Relaxed point defects in Y2W3O12 (Pbcn)

Each is one defect in a periodic cell, named by the atoms that it adds and removes. Nearby atoms may have rearranged, and its site needn't be the most stable one. Unless it was free, the lattice is the bulk crystal's, which may come from another functional.

One interstitial F atom (FO48W12Y8, atomic moments summing to 0.8 μB), loosely relaxed in r2SCAN:
69
Lattice="0 10.0532 0 0 0 10.1561 14.0539 0 0" pbc="T T T"
O 10.612 1.696 0.262
Y 1.593 2.517 0.326
Y 5.388 7.512 0.285
O 9.947 4.532 0.431
O 10.283 7.046 0.383
O 7.514 6.702 0.544
O 13.485 1.925 0.659
O 12.186 9.398 0.897
W 12.005 1.091 1.185
W 9.035 6.057 1.176
O 7.846 1.286 1.388
O 13.095 6.268 1.403
F 8.115 4.222 1.487
O 1.135 4.26 1.685
O 5.889 9.212 1.668
O 2.161 1.406 2.192
O 4.799 6.418 2.161
W 7.008 0.231 2.543
W 14.001 5.26 2.555
O 11.759 1.377 2.926
O 9.194 6.391 2.905
O 12.861 4.203 3.419
O 8.203 9.282 3.404
O 6.09 1.215 3.706
O 0.802 6.299 3.717
W 1.957 1.075 3.93
W 5.002 6.11 3.902
O 5.055 4.356 4.185
O 1.919 9.369 4.185
O 0.423 1.781 4.479
O 6.517 6.861 4.457
Y 12.354 2.49 4.79
O 3.645 6.815 4.815
Y 8.637 7.563 4.788
O 3.295 1.796 4.856
O 10.315 3.22 5.293
O 10.719 8.182 5.279
Y 5.342 2.488 5.388
Y 1.616 7.521 5.404
O 7.447 3.224 5.701
O 13.567 8.263 5.777
O 12.004 0.641 6.003
O 8.941 5.699 5.98
W 8.983 3.937 6.233
W 11.998 8.934 6.263
O 13.121 3.736 6.484
O 7.97 8.848 6.493
O 5.882 0.802 6.79
O 1.094 5.812 6.771
O 4.671 3.6 7.231
O 2.248 8.645 7.259
W 13.998 4.766 7.636
W 7.061 9.845 7.659
O 9.2 3.602 7.964
O 11.733 8.596 7.993
O 12.823 5.772 8.519
O 8.181 0.842 8.555
O 0.851 3.747 8.774
O 6.189 8.782 8.787
W 4.953 3.916 8.961
W 1.991 8.931 8.997
O 4.998 5.675 9.23
O 1.867 0.628 9.297
O 6.517 3.217 9.424
O 0.479 8.137 9.494
Y 8.636 2.601 9.912
O 3.654 3.187 9.94
Y 12.393 7.53 9.861
O 3.346 8.253 9.933

One interstitial F atom (FO48W12Y8, charge +2, atomic moments summing to 0.9 μB), loosely relaxed in r2SCAN:
69
Lattice="0 10.0532 0 0 0 10.1561 14.0539 0 0" pbc="T T T"
O 10.764 1.751 0.244
O 10.334 6.799 0.225
Y 1.571 2.424 0.266
Y 5.345 7.605 0.29
O 7.46 6.905 0.588
O 13.615 1.68 0.762
O 8.86 4.37 0.856
O 12.096 9.278 0.852
W 8.967 6.129 1.14
W 12.049 0.96 1.197
O 7.893 1.28 1.347
O 13.218 6.193 1.276
O 5.73 9.391 1.523
O 1.214 4.15 1.638
O 2.349 1.33 2.173
O 4.782 6.543 2.204
W 6.948 0.25 2.43
W 0.017 5.187 2.461
O 11.779 1.224 2.936
O 9.169 6.435 2.883
O 12.911 4.136 3.308
O 8.025 9.206 3.3
O 6.033 1.264 3.593
O 0.869 6.223 3.63
W 2.02 1 3.85
W 4.958 6.1 3.913
O 1.925 9.327 4.046
O 4.857 4.312 4.108
O 0.495 1.712 4.279
O 6.532 6.661 4.504
Y 12.356 2.467 4.707
Y 8.617 7.569 4.742
O 3.674 6.858 4.876
F 3.368 1.761 4.957
Y 5.58 2.556 5.194
O 10.644 8.305 5.232
O 10.41 3.339 5.299
Y 1.554 7.432 5.353
O 13.533 8.209 5.646
O 7.543 3.3 5.695
O 12.106 0.656 5.985
O 9.024 5.781 6.067
W 12.003 8.942 6.191
W 9.093 4.024 6.266
O 7.712 8.937 6.324
O 13.29 3.625 6.373
O 1.197 5.734 6.734
O 5.788 1.045 6.819
O 5.279 4.299 7.037
O 2.207 8.675 7.108
O 4.216 3.397 7.218
W 0.037 4.668 7.565
W 6.925 9.911 7.578
O 11.753 8.547 7.905
O 9.297 3.628 7.981
O 12.882 5.651 8.412
O 8.145 0.781 8.477
O 0.96 3.653 8.71
O 6.043 8.836 8.682
W 1.975 8.889 8.863
W 4.985 3.84 9.109
O 1.946 0.578 9.241
O 0.441 8.149 9.341
O 6.523 3.115 9.466
O 4.971 5.513 9.586
Y 8.787 2.479 9.849
Y 12.38 7.429 9.76
O 3.303 8.1 9.756
O 3.76 3.013 10.046

One interstitial F atom (FO96W24Y16, charge +1), relaxed in r2SCAN:
137
Lattice="0 10.0532 10.1561 0 10.0532 -10.1561 -14.0539 10.0532 0" pbc="T T T"
O -5.132 14.459 -9.25
W -1.988 11.13 -8.949
O -9.334 16.579 -7.919
O -2.268 11.4 -7.209
O -13.172 16.386 -6.496
W -12.027 21.17 -6.262
W -9.061 16.208 -6.202
O -9.009 14.446 -5.968
O -12.088 19.44 -6.049
O -13.577 21.841 -5.842
O -7.511 16.92 -5.71
Y -1.723 12.608 -5.392
Y -5.406 17.659 -5.378
O -10.373 16.921 -5.226
F -10.693 21.918 -5.144
O -3.35 8.287 -4.882
Y -8.663 12.588 -4.757
O -3.674 13.417 -4.825
Y -12.443 17.533 -4.74
O -0.477 8.279 -4.438
O -6.544 13.313 -4.436
O -1.967 10.755 -4.175
O -5.14 15.831 -4.099
W -2.027 8.99 -3.924
W -5.04 14.07 -3.875
O -0.729 13.753 -3.76
O -6.171 8.79 -3.692
O -6.199 18.939 -3.72
O -8.172 10.876 -3.365
O -12.88 15.873 -3.354
O -8.17 21.063 -3.28
O -11.787 18.784 -2.993
O -9.846 23.662 -2.963
O -9.29 13.715 -2.911
W -14.011 24.882 -2.563
W -0.015 4.774 -2.536
W -7.043 9.797 -2.513
W -7.021 19.931 -2.499
O -2.282 8.648 -2.198
O -4.814 13.7 -2.151
O -2.288 18.705 -2.204
O -1.184 15.831 -1.75
O -1.235 5.786 -1.732
O -5.879 10.787 -1.598
O -5.804 20.877 -1.618
O -7.958 8.749 -1.402
O -7.902 18.873 -1.379
O -13.139 23.892 -1.374
O -13.223 13.815 -1.34
W -9.034 14.006 -1.174
W -12.059 19.025 -1.244
W -9.012 24.052 -1.201
O -12.108 10.704 -0.861
O -8.981 15.759 -0.884
O -12.14 20.772 -0.927
O -13.595 18.26 -0.784
O -7.495 13.274 -0.682
O -7.509 23.258 -0.733
O -13.609 28.329 -0.747
O -9.021 25.716 -0.634
Y -1.672 17.567 -0.366
Y -1.657 7.524 -0.34
Y -5.386 12.561 -0.287
O -10.736 18.302 -0.298
Y -5.333 22.632 -0.286
O -10.3 23.235 -0.288
O -10.76 8.207 -0.23
O -10.359 13.274 -0.226
O -3.331 11.843 0.215
O -3.713 16.899 0.211
O -3.7 6.855 0.259
Y -12.4 12.592 0.279
Y -8.691 17.629 0.312
O -3.283 21.954 0.256
Y -12.376 22.624 0.307
Y -8.702 7.598 0.366
O -6.568 6.926 0.71
O -0.455 11.891 0.682
O -6.576 16.919 0.702
O -0.421 1.799 0.774
O -1.911 9.385 0.874
O -5.084 14.431 0.906
O -1.942 19.438 0.872
W -5.041 6.161 1.202
W -1.994 11.14 1.16
W -5.028 16.188 1.181
O -0.812 6.246 1.308
O -0.84 16.342 1.313
O -6.144 21.413 1.391
O -6.234 11.446 1.472
O -8.266 9.375 1.66
O -12.812 14.261 1.736
O -8.226 19.379 1.654
O -12.821 24.371 1.656
O -11.7 21.507 2.135
O -11.713 11.441 2.209
O -9.319 16.507 2.166
W -14.024 15.307 2.52
W -7.048 20.384 2.529
W -14.016 25.393 2.489
W -7.127 10.383 2.579
O -4.785 6.461 2.939
O -2.266 11.435 2.894
O -4.75 16.499 2.912
O -1.118 14.294 3.343
O -1.146 4.211 3.362
O -5.971 9.332 3.422
O -5.911 19.321 3.393
O -13.198 16.354 3.694
O -7.91 21.411 3.693
O -8.071 11.352 3.751
W -9.064 16.126 3.884
W -11.982 21.182 3.863
O -9.103 14.347 4.094
O -12.051 19.425 4.135
O -13.53 21.91 4.339
O -7.488 16.772 4.394
Y -1.571 12.557 4.711
Y -5.405 17.611 4.759
O -10.353 16.87 4.855
O -10.689 21.898 4.853
O -3.34 8.286 5.261
O -3.517 13.412 5.338
Y -12.397 17.604 5.38
Y -8.47 12.707 5.458
O -6.355 13.218 5.577
O -0.47 8.231 5.733
O -1.925 10.732 5.959
O -5.042 15.785 6.018
W -2.009 8.974 6.224
W -4.909 14.029 6.241
O -0.802 13.781 6.43
O -12.844 15.889 6.771
O -8.573 14.422 7.023
O -11.769 18.74 7.225
O -4.752 13.661 7.975
W -12.056 19.007 8.96

One interstitial S atom (O48SW12Y8, charge -2), loosely relaxed in r2SCAN:
69
Lattice="0 10.0532 0 0 0 10.1561 14.0539 0 0" pbc="T T T"
O 10.375 6.895 0.193
Y 5.381 7.489 0.241
O 10.646 1.819 0.253
O 13.476 2.101 0.404
Y 1.736 2.5 0.603
O 7.512 6.787 0.578
O 9.06 4.36 0.775
O 12.225 9.54 0.864
W 12.102 1.253 1.117
W 9.064 6.105 1.102
O 7.866 1.334 1.375
O 13.066 6.496 1.548
O 6.005 9.162 1.615
O 1.003 4.385 1.672
O 4.77 6.405 2.125
O 1.245 1.064 2.192
W 7.151 0.15 2.498
W 13.989 5.418 2.63
S 3.658 2.369 2.659
O 11.949 1.615 2.859
O 9.277 6.355 2.851
O 8.454 9.196 3.194
O 12.847 4.413 3.556
O 0.903 6.402 3.748
O 6.339 0.986 3.822
W 1.973 1.145 3.902
W 5.069 6.219 3.879
O 1.996 9.401 4.173
O 5.345 4.525 4.28
O 6.548 7.128 4.282
O 0.535 1.976 4.632
Y 8.708 7.529 4.699
Y 12.519 2.584 4.834
O 3.717 6.85 4.85
Y 5.128 2.405 5.123
O 10.352 3.186 5.247
O 3.17 1.546 5.288
O 10.755 8.175 5.307
Y 1.71 7.655 5.42
O 7.48 3.036 5.628
O 8.833 5.61 5.826
O 13.605 8.3 5.799
O 12.019 0.669 5.953
W 8.959 3.847 6.138
W 12.034 8.973 6.264
O 7.923 8.802 6.359
O 13.165 3.801 6.616
O 5.845 0.766 6.685
O 1.175 5.88 6.815
O 4.83 3.603 7.079
O 2.324 8.723 7.309
W 6.995 9.785 7.528
W 0.065 4.821 7.734
O 9.202 3.58 7.891
O 11.767 8.673 8
O 8.147 0.74 8.448
O 12.971 5.854 8.642
O 6.124 8.711 8.658
W 5.002 3.925 8.816
O 0.983 3.824 8.863
W 2.049 9.029 9.04
O 5.046 5.694 9.118
O 1.997 0.717 9.346
O 6.531 3.209 9.405
O 0.499 8.287 9.504
O 3.654 3.212 9.699
Y 8.621 2.488 9.768
Y 12.451 7.631 9.896
O 3.359 8.279 9.993

One interstitial S atom (O48SW12Y8), loosely relaxed in r2SCAN:
69
Lattice="0 10.0532 0 0 0 10.1561 14.0539 0 0" pbc="T T T"
O 10.71 1.827 0.273
Y 1.69 2.473 0.312
O 10.442 6.843 0.313
Y 5.361 7.522 0.281
O 13.639 1.769 0.636
O 7.541 6.905 0.599
O 8.922 4.385 0.813
O 12.084 9.467 0.925
W 12.071 1.166 1.223
W 9.039 6.129 1.158
O 7.852 1.231 1.347
O 13.712 6.687 1.299
O 1.128 4.242 1.663
O 5.798 9.238 1.679
S 11.855 4.327 2.05
O 4.788 6.352 2.118
O 2.241 1.411 2.212
W 13.996 5.318 2.392
W 6.977 0.221 2.521
O 9.163 6.399 2.911
O 11.9 1.389 2.991
O 8.138 9.248 3.395
O 12.753 4.243 3.532
O 6.119 1.262 3.677
O 0.688 6.094 3.82
W 1.976 1.033 3.932
W 4.965 6.069 3.867
O 1.832 9.323 4.126
O 5.015 4.316 4.173
O 6.473 6.819 4.435
O 0.477 1.813 4.488
O 3.591 6.786 4.741
Y 8.605 7.513 4.759
O 3.332 1.653 4.899
Y 12.405 2.428 4.92
O 10.673 8.218 5.241
O 10.343 3.186 5.284
Y 5.35 2.472 5.393
Y 1.568 7.469 5.361
O 7.47 3.193 5.748
O 13.521 8.188 5.786
O 8.966 5.664 5.967
O 12.03 0.603 6.088
W 9.021 3.907 6.239
W 11.962 8.884 6.268
O 13.154 3.78 6.53
O 7.886 8.735 6.474
O 5.873 0.766 6.748
O 1.134 5.852 6.859
O 2.339 8.686 7.119
O 4.69 3.564 7.251
W 7.03 9.79 7.619
W 14.048 4.78 7.704
O 9.291 3.594 7.969
O 11.648 8.507 7.975
O 8.218 0.76 8.46
O 12.904 5.764 8.645
O 0.915 3.728 8.797
O 6.133 8.8 8.789
W 2.058 9.001 8.849
W 5.01 3.917 8.967
O 2.109 0.701 9.175
O 5.11 5.679 9.197
O 0.436 8.41 9.252
O 6.552 3.175 9.434
Y 8.673 2.482 9.834
O 3.299 8.185 9.84
Y 12.452 7.621 9.87
O 3.719 3.247 9.995

One interstitial S atom (O48SW12Y8, charge +2), loosely relaxed in r2SCAN:
69
Lattice="0 10.0532 0 0 0 10.1561 14.0539 0 0" pbc="T T T"
O 10.825 1.801 0.21
Y 5.459 7.518 0.347
O 10.46 6.834 0.36
O 7.568 6.848 0.71
O 13.701 1.979 0.765
O 12.348 9.438 0.781
O 9.035 4.354 0.954
W 12.163 1.117 1.143
O 13.335 6.059 1.142
W 9.089 6.107 1.249
O 7.883 1.29 1.487
O 1.497 4.105 1.741
O 5.804 9.294 1.677
O 2.6 1.876 2.194
O 4.833 6.344 2.191
W 0.045 5.193 2.448
W 6.926 0.276 2.592
S 2.787 3.499 2.6
O 11.839 1.334 2.877
O 9.29 6.411 2.989
O 12.903 4.219 3.267
O 8.028 9.284 3.513
O 0.759 6.34 3.56
O 5.962 1.302 3.697
W 5.002 6.065 3.937
W 2.043 1.322 4.012
O 1.936 9.618 4.051
O 4.905 4.303 4.229
O 0.458 1.948 4.407
O 6.542 6.719 4.517
Y 12.243 2.51 4.73
O 3.618 6.863 4.738
Y 8.637 7.547 4.822
O 3.227 1.795 5.217
O 10.726 8.277 5.222
O 10.305 3.282 5.299
Y 1.633 7.646 5.278
Y 5.438 2.498 5.502
O 13.593 8.359 5.614
O 7.463 3.335 5.779
O 12.044 0.72 5.968
O 9.019 5.757 6.124
W 12.03 9.002 6.174
O 13.122 3.825 6.288
W 9.022 3.994 6.32
O 7.961 8.788 6.535
O 1.05 5.906 6.552
O 5.936 0.808 6.839
O 2.367 8.52 7.165
O 4.771 3.645 7.302
W 13.981 4.856 7.437
W 7.075 9.79 7.7
O 11.819 8.634 7.905
O 9.272 3.585 8.031
O 12.798 5.822 8.33
O 8.24 0.717 8.616
O 0.854 3.82 8.578
O 6.15 8.745 8.8
W 2.053 8.757 8.9
W 5.033 3.892 9.039
O 1.909 0.47 9.195
O 0.526 7.984 9.348
O 5.108 5.631 9.355
O 6.554 3.132 9.533
Y 12.377 7.537 9.734
Y 8.699 2.481 9.925
O 3.646 3.165 9.932
O 3.347 8.087 9.9
Y 1.61 2.413 9.99

One interstitial S atom (O48SW12Y8, charge +4), loosely relaxed in r2SCAN:
69
Lattice="0 10.0532 0 0 0 10.1561 14.0539 0 0" pbc="T T T"
Y 1.402 2.664 0.087
O 10.74 1.758 0.232
Y 5.554 7.26 0.25
O 3.411 8.926 0.278
O 10.442 6.657 0.393
O 7.581 6.899 0.695
S 4.055 0.24 0.792
O 13.66 1.619 0.76
O 12.037 9.281 0.893
O 8.882 4.308 1.047
W 12.033 0.976 1.176
O 13.409 6.192 1.151
O 7.803 1.134 1.331
W 9.055 6.057 1.312
O 2.982 0.791 1.745
O 1.321 4.114 1.703
O 5.145 9.656 1.738
O 4.903 6.664 2.239
W 0.108 5.226 2.434
W 6.852 0.322 2.536
O 11.742 1.267 2.9
O 9.231 6.438 3.033
O 12.941 4.225 3.24
O 7.799 9.138 3.313
W 2.273 0.981 3.647
O 0.927 6.299 3.599
O 6.338 1.488 3.716
O 0.734 1.769 3.799
W 5.047 6.187 3.975
O 5.012 4.417 4.182
O 2.107 9.429 4.287
O 3.463 1.812 4.611
Y 12.36 2.531 4.625
O 6.574 6.811 4.598
O 3.715 6.92 4.892
Y 8.701 7.566 4.932
O 10.374 3.215 5.273
Y 1.605 7.445 5.35
O 10.69 8.463 5.367
Y 5.46 2.665 5.488
O 13.61 8.248 5.703
O 7.518 3.334 5.83
O 12.333 0.756 5.952
O 9.125 5.734 6.067
O 13.201 3.823 6.218
W 12.12 9.066 6.249
W 9.119 3.971 6.285
O 7.733 8.714 6.641
O 1.157 5.845 6.745
O 5.816 0.82 6.773
O 4.641 3.545 7.338
O 2.391 8.49 7.391
W 13.926 4.852 7.456
W 6.887 9.826 7.731
O 9.381 3.61 8.01
O 11.933 8.774 7.995
O 12.719 5.891 8.229
O 8.073 0.801 8.545
O 0.661 3.832 8.693
O 1.777 0.726 8.972
O 5.919 8.948 9.006
W 1.988 9.044 8.991
W 4.905 3.793 9.069
O 4.808 5.564 9.373
O 6.494 3.177 9.538
O 0.525 8.271 9.51
Y 8.746 2.539 9.823
Y 12.329 7.474 9.786
O 3.624 2.938 9.985

One interstitial S atom (O48SW12Y8, charge -1, atomic moments summing to 0.7 μB), loosely relaxed in r2SCAN:
69
Lattice="0 10.0532 0 0 0 10.1561 14.0539 0 0" pbc="T T T"
O 10.745 1.804 0.186
O 7.76 7.271 0.193
Y 1.715 2.456 0.331
O 10.457 6.765 0.344
Y 5.511 7.437 0.343
O 13.607 1.81 0.672
O 8.96 4.459 0.704
O 12.14 9.378 0.853
W 12.058 1.079 1.144
W 8.913 6.227 1.075
O 7.937 1.364 1.437
O 13.253 6.256 1.418
O 1.198 4.165 1.707
O 5.988 9.253 1.661
S 6.438 5.075 1.878
O 2.292 1.334 2.193
O 4.491 6.664 2.22
W 7.036 0.314 2.561
W 0.045 5.207 2.572
O 9.124 6.637 2.808
O 11.781 1.372 2.88
O 12.91 4.189 3.425
O 8.178 9.417 3.545
O 6.039 1.323 3.638
O 0.917 6.212 3.747
W 2.001 1.024 3.923
W 5.043 6.096 3.878
O 1.929 9.323 4.203
O 0.449 1.751 4.394
O 4.854 4.386 4.362
O 6.52 6.854 4.521
Y 12.388 2.452 4.758
O 3.736 6.864 4.845
Y 8.627 7.563 4.767
O 3.292 1.74 4.912
O 10.333 3.168 5.205
O 10.73 8.179 5.312
Y 5.335 2.513 5.4
Y 1.712 7.459 5.426
O 7.466 3.237 5.71
O 13.602 8.164 5.726
O 9.038 5.669 5.926
O 12.114 0.594 5.982
W 9.039 3.91 6.187
W 12.066 8.884 6.251
O 13.16 3.664 6.479
O 7.896 8.708 6.551
O 5.918 0.791 6.716
O 1.159 5.716 6.764
O 4.629 3.539 7.283
O 2.297 8.557 7.295
W 0.005 4.68 7.633
W 6.995 9.78 7.654
O 9.329 3.558 7.905
O 11.846 8.552 7.987
O 12.914 5.709 8.524
O 8.163 0.723 8.562
O 0.897 3.642 8.767
O 5.984 8.829 8.754
W 5.013 3.938 8.969
W 2.074 8.87 9.037
O 5.086 5.713 9.093
O 2.013 0.581 9.312
O 6.581 3.175 9.31
O 0.535 8.136 9.551
Y 8.671 2.533 9.826
Y 12.439 7.464 9.877
O 3.723 3.249 10
O 3.406 8.167 9.965

One interstitial S atom (O48SW12Y8, charge +1, atomic moments summing to 0.7 μB), loosely relaxed in r2SCAN:
69
Lattice="0 10.0532 0 0 0 10.1561 14.0539 0 0" pbc="T T T"
Y 1.521 2.603 0.085
O 10.753 1.833 0.161
O 10.368 6.819 0.208
Y 5.402 7.544 0.314
O 13.608 1.75 0.715
O 7.528 6.961 0.718
O 8.906 4.393 0.878
O 12.039 9.365 0.856
W 12.02 1.064 1.139
W 9.04 6.144 1.18
O 13.237 6.28 1.283
O 7.987 1.192 1.358
O 1.197 4.212 1.601
O 5.799 9.324 1.755
S 3.752 0.619 1.949
O 2.326 1.498 2.033
O 4.808 6.437 2.177
W 0.029 5.254 2.459
W 7.074 0.26 2.557
O 11.713 1.351 2.867
O 9.339 6.435 2.909
O 12.897 4.206 3.27
O 8.178 9.257 3.451
O 6.225 1.375 3.653
O 0.891 6.257 3.654
W 2.113 1.073 3.946
W 5.029 6.088 3.907
O 0.573 1.865 4.246
O 4.987 4.324 4.163
O 1.868 9.425 4.29
O 6.595 6.739 4.435
Y 12.384 2.497 4.648
O 3.716 6.854 4.839
Y 8.708 7.512 4.79
O 3.303 1.799 5.015
O 10.361 3.132 5.266
O 10.729 8.313 5.282
Y 5.446 2.54 5.426
Y 1.653 7.455 5.399
O 7.515 3.274 5.743
O 13.581 8.119 5.742
O 12.286 0.659 5.897
O 9.125 5.674 5.977
W 9.096 3.918 6.241
W 12.093 8.968 6.218
O 13.079 3.856 6.257
O 7.903 8.7 6.509
O 5.915 0.767 6.704
O 1.158 5.775 6.744
O 2.304 8.602 7.247
O 4.804 3.639 7.261
W 13.911 4.82 7.484
W 7.047 9.791 7.62
O 9.338 3.595 7.973
O 11.82 8.726 7.959
O 12.751 5.876 8.312
O 8.218 0.783 8.455
O 0.613 3.71 8.651
O 6.134 8.837 8.813
W 5.019 3.919 9.005
W 2.021 8.941 8.971
O 1.943 0.65 9.245
O 5.12 5.671 9.301
O 6.524 3.139 9.53
O 0.477 8.217 9.453
Y 8.689 2.513 9.827
Y 12.382 7.541 9.787
O 3.632 3.224 9.892
O 3.328 8.261 9.982

One interstitial S atom (O48SW12Y8, charge +3, atomic moments summing to 0.7 μB), loosely relaxed in r2SCAN:
69
Lattice="0 10.0532 0 0 0 10.1561 14.0539 0 0" pbc="T T T"
Y 5.581 7.224 0.147
O 10.663 1.731 0.191
Y 1.462 2.631 0.287
O 10.486 6.684 0.302
O 3.513 9.085 0.355
O 13.531 1.784 0.703
O 7.621 6.957 0.661
O 8.898 4.338 0.883
O 12.058 9.35 0.995
W 11.975 1.061 1.194
W 9.098 6.071 1.213
S 4.144 0.119 1.307
O 13.399 6.292 1.321
O 7.977 1.232 1.39
O 5.619 9.413 1.449
O 2.24 0.944 1.829
O 1.288 4.177 1.826
O 4.821 6.621 2.125
W 7.067 0.227 2.476
W 0.11 5.305 2.582
O 11.694 1.441 2.904
O 9.318 6.384 2.944
O 8.146 9.183 3.299
O 12.927 4.347 3.414
O 6.211 1.247 3.603
W 1.982 1.039 3.675
O 0.961 6.364 3.734
W 5.056 6.227 3.873
O 0.489 1.879 4.072
O 5.075 4.467 4.159
O 1.931 9.448 4.295
O 3.382 1.836 4.409
O 6.606 6.913 4.367
Y 12.4 2.564 4.724
O 3.772 6.986 4.839
Y 8.771 7.52 4.844
O 10.329 3.206 5.201
Y 5.336 2.567 5.333
O 10.769 8.282 5.441
Y 1.692 7.523 5.463
O 7.451 3.169 5.649
O 13.676 8.271 5.877
O 12.214 0.711 5.967
O 8.942 5.648 5.962
W 9.002 3.882 6.162
W 12.128 9.026 6.335
O 13.18 3.808 6.418
O 7.819 8.738 6.48
O 5.78 0.738 6.628
O 1.242 5.79 6.738
O 4.645 3.427 7.266
W 14.046 4.842 7.571
O 2.443 8.525 7.564
W 6.859 9.747 7.579
O 9.26 3.523 7.888
O 11.913 8.796 8.09
O 12.927 5.955 8.386
O 7.953 0.713 8.536
O 5.887 8.716 8.707
O 0.824 3.844 8.793
O 1.704 0.832 8.926
W 4.897 3.718 8.999
W 2.044 9.194 9.127
O 4.815 5.491 9.3
O 6.492 3.135 9.482
Y 8.695 2.496 9.738
O 0.599 8.402 9.688
Y 12.433 7.552 9.889
O 3.659 2.855 9.954

One interstitial Fe atom (FeO48W12Y8, charge +2, atomic moments summing to 3.9 μB), loosely relaxed in r2SCAN:
69
Lattice="0 10.0532 0 0 0 10.1561 14.0539 0 0" pbc="T T T"
O 10.396 6.615 0.083
O 10.669 1.884 0.317
Y 1.483 2.482 0.309
Y 5.265 7.762 0.286
O 7.504 6.929 0.502
O 13.527 1.627 0.685
Fe 6.566 5.071 0.794
O 11.864 9.324 0.909
O 8.568 4.419 1.034
W 9.048 6.19 1.118
W 11.95 1.018 1.227
O 7.847 1.093 1.312
O 13.14 6.352 1.373
O 1.016 4.203 1.664
O 5.774 9.145 1.888
O 5.32 5.972 1.984
O 2.289 1.415 2.12
W 13.94 5.268 2.537
W 6.98 0.223 2.596
O 9.32 6.651 2.79
O 11.749 1.338 2.958
O 12.72 4.26 3.352
O 6.138 1.4 3.616
O 8.138 9.342 3.556
O 0.79 6.241 3.722
W 5.146 6.088 3.835
W 1.993 1.126 3.854
O 1.908 9.428 4.151
O 0.453 1.875 4.313
O 5.096 4.438 4.436
O 3.704 6.945 4.372
O 6.587 6.883 4.459
O 3.318 1.839 4.823
Y 12.397 2.536 4.785
Y 8.77 7.578 4.829
O 10.793 8.263 5.245
Y 1.654 7.537 5.313
Y 5.35 2.435 5.413
O 10.356 3.142 5.544
O 7.477 3.154 5.784
O 13.639 8.212 5.821
O 8.954 5.646 5.899
O 12.181 0.662 5.992
W 8.978 3.92 6.342
W 12.09 8.963 6.256
O 13.255 3.847 6.366
O 5.886 0.641 6.617
O 8.003 8.701 6.585
O 1.34 5.807 6.734
O 2.316 8.653 7.192
O 4.85 3.475 7.391
W 0.099 4.817 7.551
W 7.052 9.795 7.602
O 11.731 8.654 7.971
O 9.06 3.76 8.13
O 8.131 0.892 8.426
O 13.021 5.887 8.412
O 0.876 3.729 8.726
O 6.129 8.861 8.812
W 2.006 9.033 8.898
W 4.933 3.927 9.087
O 2.066 0.735 9.152
O 5.214 5.706 9.366
O 0.411 8.435 9.382
Y 12.45 7.555 9.788
Y 8.675 2.448 9.891
O 6.425 3.269 9.913
O 3.243 8.234 9.932
O 3.54 3.373 9.983

One interstitial Fe atom (FeO48W12Y8, charge +4, atomic moments summing to 3.9 μB), loosely relaxed in r2SCAN:
69
Lattice="0 10.0532 0 0 0 10.1561 14.0539 0 0" pbc="T T T"
Y 1.773 2.429 0.237
O 10.425 6.889 0.326
Y 5.504 7.567 0.312
O 7.621 6.474 0.61
O 13.694 1.548 0.708
O 11.919 9.376 0.781
W 12.051 1.052 1.002
W 9.193 6.144 1.324
O 9.592 4.286 1.41
O 13.1 6.321 1.433
O 6.89 9.781 1.495
O 0.684 4.006 1.668
O 2.295 1.305 2.122
O 8.917 1.977 2.07
O 5.006 6.626 2.245
W 13.557 5.01 2.498
Fe 10.347 3.069 2.596
W 7.629 0.702 2.743
O 11.45 1.535 2.729
O 11.959 3.998 2.901
O 9.226 6.809 2.944
O 6.351 1.512 3.645
W 1.938 1.018 3.835
O 8.426 9.634 3.841
O 0.263 5.734 3.905
W 5.002 6.18 3.973
O 0.352 1.818 4.194
O 5.092 4.414 4.192
O 1.798 9.335 4.162
O 10.137 3.113 4.561
O 3.504 6.779 4.714
O 6.429 6.957 4.71
O 3.246 1.722 4.821
Y 12.43 2.326 4.869
Y 8.525 7.658 4.964
Y 5.236 2.528 5.395
Y 1.504 7.403 5.377
O 10.669 8.024 5.358
O 7.436 3.26 5.637
O 13.503 8.228 5.671
O 9.02 5.581 5.752
O 11.853 0.58 5.906
W 9.05 3.84 5.91
W 11.953 8.862 6.232
O 12.957 3.691 6.427
O 8.059 8.851 6.739
O 6.039 0.886 6.764
O 1.011 5.689 6.766
O 2.194 8.455 7.24
O 4.956 3.623 7.346
O 9.513 3.428 7.588
W 13.939 4.63 7.623
W 7.093 9.924 7.766
O 11.793 8.577 7.975
O 12.841 5.646 8.584
O 0.79 3.557 8.711
O 8.218 0.876 8.752
O 6.128 8.921 8.854
W 2.089 8.88 8.969
W 5.165 3.986 9.07
O 2.056 0.599 9.178
O 5.133 5.747 9.302
Y 8.864 2.705 9.582
O 6.781 3.39 9.628
O 0.549 8.217 9.586
Y 12.518 7.507 9.765
O 3.458 8.214 9.901
O 3.825 3.245 9.979
O 10.954 1.957 10.092
